Relaxed crystal structures

CoGaGe (F-43m), relaxed in r2SCAN:
{"group": "F-43m", "cell": {"a": 5.586}, "sites": [["Co", "4a", 0, 0, 0], ["Ga", "4c", 0.25, 0.25, 0.25], ["Ge", "4d", 0.75, 0.75, 0.75]]}

FeCo2Si6 (Cmcm), relaxed in r2SCAN:
{"group": "Cmcm", "cell": {"a": 5.292, "b": 22.643, "c": 3.783}, "sites": [["Fe", "4c", 0, 0.0388, 0.25], ["Co", "4c", 0, 0.3757, 0.25], ["Co", "4c", 0, 0.2085, 0.25], ["Si", "8g", 0.2466, 0.9536, 0.25], ["Si", "8g", 0.2449, 0.1253, 0.25], ["Si", "8g", 0.2507, 0.7913, 0.25]]}

CoCu6Ga3 (P4/mmm), relaxed in r2SCAN:
{"group": "P4/mmm", "cell": {"a": 2.954, "c": 13.887}, "sites": [["Co", "1c", 0.5, 0.5, 0], ["Ga", "2g", 0, 0, 0.0984], ["Cu", "2h", 0.5, 0.5, 0.2012], ["Cu", "2g", 0, 0, 0.2993], ["Cu", "2h", 0.5, 0.5, 0.3961], ["Ga", "1b", 0, 0, 0.5]]}

FeCoBe2 (Fm-3m), no spin, relaxed in r2SCAN:
{"group": "Fm-3m", "cell": {"a": 5.16}, "sites": [["Fe", "4a", 0, 0, 0], ["Co", "4b", 0.5, 0.5, 0.5], ["Be", "8c", 0.25, 0.25, 0.25]]}

La6Co2Ga (Immm), relaxed in r2SCAN:
{"group": "Immm", "cell": {"a": 9.54, "b": 10.363, "c": 10.262}, "sites": [["La", "8n", 0.2839, 0.1737, 0], ["La", "8m", 0.317, 0, 0.3312], ["La", "8l", 0, 0.1952, 0.2316], ["Co", "4j", 0.5, 0, 0.1165], ["Co", "4g", 0, 0.2715, 0], ["Ga", "2c", 0.5, 0.5, 0], ["Ga", "2a", 0, 0, 0]]}

FeCo2Si6 (I4/mmm), relaxed in r2SCAN:
{"group": "I4/mmm", "cell": {"a": 3.763, "c": 16.082}, "sites": [["Fe", "2a", 0, 0, 0], ["Co", "4e", 0, 0, 0.3322], ["Si", "8g", 0, 0.5, 0.0847], ["Si", "4d", 0, 0.5, 0.25]]}

FeCoSi4 (R-3m), relaxed in r2SCAN:
{"group": "R-3m", "cell": {"a": 3.773, "c": 18.5}, "sites": [["Fe", "3a", 0, 0, 0], ["Co", "3b", 0, 0, 0.5], ["Si", "6c", 0, 0, 0.1254], ["Si", "6c", 0, 0, 0.3754]]}
